Relaxed structures from a DFT study of these cases:
- perovskite SrTiO3 with 6 Ca for Sr in 8 formula units; one quasi-random cell, stress-free
- perovskite CaTiO3; stress-free

They can include metastable forms, forms that only their symmetry keeps from distorting, and reference structures, such as a clean host or a free molecule. Many lattices were held, and may come from another functional. Learned potentials proposed many of the starting structures, and made any amorphous part.

A crystal, started in the perovskite structure (Ca3SrTi4O12), loosely relaxed in PBEsol with the lattice free:
{"group": "P4_2mc", "cell": {"a": 7.639, "c": 7.756}, "sites": [["Ca", "2a", 0, 0, 0.0245], ["Ca", "2c", 0, 0.5, 0.0504], ["Ca", "2c", 0, 0.5, 0.5009], ["O", "4d", 0, 0.2126, 0.2738], ["O", "4d", 0, 0.2704, 0.6912], ["O", "4e", 0.2172, 0.5, 0.28], ["O", "4e", 0.2757, 0.5, 0.711], ["O", "8f", 0.2102, 0.2852, 0.9911], ["Sr", "2b", 0.5, 0.5, 0.4827], ["Ti", "8f", 0.2417, 0.2525, 0.7591]]}

A crystal, started in the perovskite structure (Ca3SrTi4O12), loosely relaxed in PBEsol with the lattice free:
{"group": "Pm", "cell": {"a": 7.661, "b": 7.639, "c": 7.676, "beta": 90.53}, "sites": [["Ca", "1a", 0.0136, 0, 0.4796], ["Ca", "1a", 0.0252, 0, 0.9855], ["Ca", "1a", 0.515, 0, 0.9815], ["Ca", "1b", 0.4837, 0.5, 0.0212], ["Ca", "1b", 0.9736, 0.5, 0.0134], ["Ca", "1b", 0.9849, 0.5, 0.5244], ["O", "1a", 0.2097, 0, 0.7117], ["O", "1a", 0.2606, 0, 0.2857], ["O", "1a", 0.7119, 0, 0.2132], ["O", "1a", 0.777, 0, 0.797], ["O", "1b", 0.2219, 0.5, 0.1948], ["O", "1b", 0.2874, 0.5, 0.7804], ["O", "1b", 0.7364, 0.5, 0.7068], ["O", "1b", 0.7893, 0.5, 0.2813], ["O", "2c", 0.0014, 0.2842, 0.7873], ["O", "2c", 0.2107, 0.2876, 0.4936], ["O", "2c", 0.2844, 0.2048, 0.9944], ["O", "2c", 0.4963, 0.2799, 0.2727], ["O", "2c", 0.5016, 0.2207, 0.7188], ["O", "2c", 0.7133, 0.2946, 0.9973], ["O", "2c", 0.787, 0.2128, 0.4965], ["O", "2c", 0.9966, 0.2177, 0.2028], ["Sr", "1a", 0.5127, 0, 0.4869], ["Sr", "1b", 0.486, 0.5, 0.5102], ["Ti", "2c", 0.2467, 0.2516, 0.2501], ["Ti", "2c", 0.2489, 0.2496, 0.7556], ["Ti", "2c", 0.7506, 0.251, 0.7565], ["Ti", "2c", 0.7538, 0.2488, 0.2502]]}

A crystal, started in the perovskite structure (Ca3SrTi4O12), relaxed in PBEsol with the lattice free:
{"group": "P4_2mc", "cell": {"a": 7.631, "c": 7.759}, "sites": [["Ca", "2b", 0.5, 0.5, 0.481], ["Ca", "2c", 0, 0.5, 0.0542], ["Ca", "2c", 0, 0.5, 0.5014], ["O", "4d", 0, 0.2236, 0.2701], ["O", "4d", 0, 0.2785, 0.703], ["O", "4e", 0.2192, 0.5, 0.2876], ["O", "4e", 0.2925, 0.5, 0.7073], ["O", "8f", 0.2166, 0.2904, 0.9927], ["Sr", "2a", 0, 0, 0.0167], ["Ti", "8f", 0.2471, 0.2568, 0.7605]]}

A crystal, started in the perovskite structure (Ca3SrTi4O12), relaxed in r2SCAN+rVV10 with the lattice free:
{"group": "P4_2mc", "cell": {"a": 7.648, "c": 7.752}, "sites": [["Ca", "2b", 0.5, 0.5, 0.4812], ["Ca", "2c", 0, 0.5, 0.0501], ["Ca", "2c", 0, 0.5, 0.501], ["O", "4d", 0, 0.2249, 0.2705], ["O", "4d", 0, 0.2784, 0.7054], ["O", "4e", 0.2203, 0.5, 0.287], ["O", "4e", 0.2913, 0.5, 0.7084], ["O", "8f", 0.2177, 0.2896, 0.9931], ["Sr", "2a", 0, 0, 0.0156], ["Ti", "8f", 0.2477, 0.2566, 0.7598]]}

A crystal, started in the perovskite structure (Ca3SrTi4O12), relaxed in LDA with the lattice free:
{"group": "P4_2mc", "cell": {"a": 7.566, "c": 7.655}, "sites": [["Ca", "2b", 0.5, 0.5, 0.4779], ["Ca", "2c", 0, 0.5, 0.0534], ["Ca", "2c", 0, 0.5, 0.5009], ["O", "4d", 0, 0.2232, 0.271], ["O", "4d", 0, 0.2795, 0.7032], ["O", "4e", 0.2181, 0.5, 0.2892], ["O", "4e", 0.2949, 0.5, 0.7074], ["O", "8f", 0.2164, 0.291, 0.9943], ["Sr", "2a", 0, 0, 0.0163], ["Ti", "8f", 0.2477, 0.2566, 0.7587]]}
